Relaxed structures from a DFT study of the Σ15 (5-12)[11-2] symmetric tilt grain boundary in bcc Nb

They can include metastable forms and reference structures, such as a clean host or a free molecule. Learned potentials proposed many of the starting structures, and made any amorphous part.

One form of the boundary (Nb40), relaxed in r2SCAN:
{"group": "P2_1/c", "cell": {"a": 5.478, "b": 24.513, "c": 5.478, "beta": 95.22}, "sites": [["Nb", "4e", 0.0193, 0.087, 0.6812], ["Nb", "4e", 0.1133, 0.6331, 0.2765], ["Nb", "4e", 0.1466, 0.2198, 0.5207], ["Nb", "4e", 0.1502, 0.0375, 0.1513], ["Nb", "4e", 0.2464, 0.6773, 0.7334], ["Nb", "4e", 0.2836, 0.511, 0.1167], ["Nb", "4e", 0.311, 0.1631, 0.981], ["Nb", "4e", 0.3959, 0.7255, 0.2016], ["Nb", "4e", 0.418, 0.5611, 0.583], ["Nb", "4e", 0.4426, 0.1111, 0.4433]]}

One form of the boundary (Nb84), relaxed in r2SCAN:
84
Lattice="4.0459 -3.6933 0 8.0917 7.3867 0 0 0 25.7545" pbc="T T T"
Nb 4.376 2.724 0.277
Nb 8.468 6.487 0.303
Nb 3.027 -0.222 0.701
Nb 7.115 3.557 1.072
Nb 5.714 0.504 1.393
Nb 9.799 4.276 1.627
Nb 4.361 -2.43 1.965
Nb 8.447 1.343 2.2
Nb 3 1.983 2.521
Nb 7.087 5.762 2.892
Nb 1.646 -0.947 3.29
Nb 5.738 2.816 3.315
Nb 4.343 -0.23 3.721
Nb 8.437 3.557 4.163
Nb 7.117 0.584 4.383
Nb 11.103 4.205 4.646
Nb 1.643 1.205 4.933
Nb 5.71 5.078 5.316
Nb 4.401 2.12 5.49
Nb 8.407 5.699 6
Nb 2.991 -0.969 6.22
Nb 7.049 2.906 6.387
Nb 5.708 -0.062 6.452
Nb 9.609 3.377 7.481
Nb 4.22 -3.174 7.552
Nb 8.281 0.468 7.653
Nb 3.02 1.348 7.664
Nb 5.043 -0.499 8.806
Nb 6.258 2.315 8.817
Nb 2.197 -1.328 8.918
Nb 7.586 5.223 8.99
Nb 3.685 1.785 10.018
Nb 9.072 1.059 10.083
Nb 0.968 0.878 10.25
Nb 10.43 3.852 10.471
Nb 6.424 0.274 10.98
Nb 7.733 3.231 11.155
Nb 3.666 -0.642 11.537
Nb 9.08 6.051 11.824
Nb 5.094 2.431 12.087
Nb 6.414 5.404 12.307
Nb 2.32 1.617 12.749
Nb 3.669 -2.793 13.18
Nb 7.761 0.969 13.155
Nb 9.11 3.915 13.578
Nb 5.023 0.136 13.95
Nb 6.424 3.189 14.27
Nb 2.338 -0.583 14.505
Nb 7.776 6.123 14.843
Nb 3.691 2.351 15.077
Nb 9.137 1.711 15.398
Nb 5.05 -2.068 15.769
Nb 6.399 0.878 16.193
Nb 10.491 4.64 16.167
Nb 7.795 3.923 16.598
Nb 3.701 0.136 17.041
Nb 5.021 3.109 17.261
Nb 1.035 -0.511 17.523
Nb 10.494 2.489 17.81
Nb 6.427 -1.384 18.193
Nb 7.737 1.573 18.367
Nb 3.731 -2.006 18.877
Nb 9.147 4.662 19.097
Nb 5.089 0.788 19.264
Nb 6.429 3.755 19.329
Nb 2.529 0.317 20.358
Nb 7.918 6.868 20.43
Nb 9.118 2.346 20.541
Nb 3.857 3.225 20.53
Nb 5.88 1.379 21.694
Nb 7.095 4.192 21.683
Nb 9.941 5.021 21.795
Nb 4.552 -1.53 21.867
Nb 8.452 1.909 22.896
Nb 3.066 2.634 22.96
Nb 11.17 2.815 23.127
Nb 1.708 -0.159 23.348
Nb 5.714 3.42 23.857
Nb 4.405 0.462 24.032
Nb 8.471 4.336 24.414
Nb 3.058 -2.358 24.702
Nb 7.044 1.263 24.964
Nb 5.723 -1.711 25.184
Nb 9.818 2.076 25.626

One form of the boundary (Nb42), relaxed in r2SCAN:
{"group": "P2_1", "cell": {"a": 5.478, "b": 25.696, "c": 5.478, "beta": 95.22}, "sites": [["Nb", "2a", 0.0127, 0.5037, 0.2734], ["Nb", "2a", 0.052, 0.0973, 0.4585], ["Nb", "2a", 0.057, 0.7988, 0.7106], ["Nb", "2a", 0.0766, 0.409, 0.0125], ["Nb", "2a", 0.0985, 0.7112, 0.374], ["Nb", "2a", 0.1162, 0.3076, 0.8056], ["Nb", "2a", 0.1222, 0.1936, 0.1854], ["Nb", "2a", 0.1511, 0.8911, 0.5456], ["Nb", "2a", 0.178, 0.6212, 0.1023], ["Nb", "2a", 0.2245, 0.9803, 0.2887], ["Nb", "2a", 0.2468, 0.5268, 0.8399], ["Nb", "2a", 0.2863, 0.0746, 0.0286], ["Nb", "2a", 0.3103, 0.4345, 0.5831], ["Nb", "2a", 0.352, 0.167, 0.7609], ["Nb", "2a", 0.3767, 0.7422, 0.9424], ["Nb", "2a", 0.3846, 0.858, 0.1347], ["Nb", "2a", 0.4002, 0.3443, 0.3092], ["Nb", "2a", 0.4135, 0.6443, 0.674], ["Nb", "2a", 0.4603, 0.9563, 0.859], ["Nb", "2a", 0.4652, 0.2575, 0.5403], ["Nb", "2a", 0.4803, 0.5509, 0.4064]]}

One form of the boundary (Nb42), relaxed in r2SCAN:
{"group": "P2_1", "cell": {"a": 5.478, "b": 25.834, "c": 5.478, "beta": 95.22}, "sites": [["Nb", "2a", 0.0085, 0.4085, 0.0031], ["Nb", "2a", 0.0281, 0.7132, 0.2673], ["Nb", "2a", 0.0481, 0.3166, 0.7477], ["Nb", "2a", 0.0628, 0.001, 0.7366], ["Nb", "2a", 0.0952, 0.7814, 0.757], ["Nb", "2a", 0.0962, 0.6157, 0.0883], ["Nb", "2a", 0.1352, 0.0939, 0.4856], ["Nb", "2a", 0.1704, 0.5259, 0.824], ["Nb", "2a", 0.1789, 0.1816, 0.2513], ["Nb", "2a", 0.2285, 0.8843, 0.5674], ["Nb", "2a", 0.238, 0.4319, 0.5704], ["Nb", "2a", 0.297, 0.9774, 0.2998], ["Nb", "2a", 0.3094, 0.3439, 0.2969], ["Nb", "2a", 0.3213, 0.6506, 0.6637], ["Nb", "2a", 0.3676, 0.0715, 0.0502], ["Nb", "2a", 0.4011, 0.5491, 0.3918], ["Nb", "2a", 0.4304, 0.2547, 0.0383], ["Nb", "2a", 0.4447, 0.1605, 0.7788], ["Nb", "2a", 0.4513, 0.8605, 0.139], ["Nb", "2a", 0.4722, 0.4546, 0.1313], ["Nb", "2a", 0.4726, 0.2596, 0.5538]]}

The cleaved cell (Nb40), relaxed in r2SCAN:
40
Lattice="4.0459 -3.6933 0 4.0459 3.6933 0 0 0 37.5129" pbc="T T F"
Nb 4.4 0.591 7.196
Nb 1.747 -0.224 7.634
Nb 3.054 2.701 8.109
Nb 4.39 -1.653 8.688
Nb 5.701 1.274 9.333
Nb 2.997 0.547 9.912
Nb 0.305 -0.174 10.491
Nb 5.701 -0.923 11.129
Nb 2.988 -1.672 11.726
Nb 4.305 1.275 12.353
Nb 1.606 0.548 12.9
Nb 7.012 -0.187 13.524
Nb 4.318 -0.921 14.139
Nb 5.649 2.03 14.756
Nb 2.963 1.357 15.347
Nb 4.329 -3.179 15.9
Nb 5.677 -0.154 16.619
Nb 3.026 -1.001 16.983
Nb 4.492 2.153 18.009
Nb 1.76 1.279 18.155
Nb 3.797 -0.56 19.356
Nb 6.541 0.311 19.491
Nb 1.027 0.85 20.536
Nb 3.683 1.698 20.89
Nb 2.34 -1.324 21.615
Nb 5.021 -0.477 22.166
Nb 7.709 0.193 22.757
Nb 2.334 0.939 23.372
Nb 5.03 1.672 23.988
Nb 3.67 -1.284 24.613
Nb 6.372 -0.556 25.159
Nb 1.01 0.193 25.786
Nb 3.725 0.943 26.383
Nb 2.375 -2.001 27.021
Nb 5.069 -1.28 27.599
Nb 3.727 3.141 28.178
Nb 2.417 0.215 28.825
Nb 5.128 0.876 29.402
Nb 3.822 -2.051 29.878
Nb 6.473 -1.234 30.316
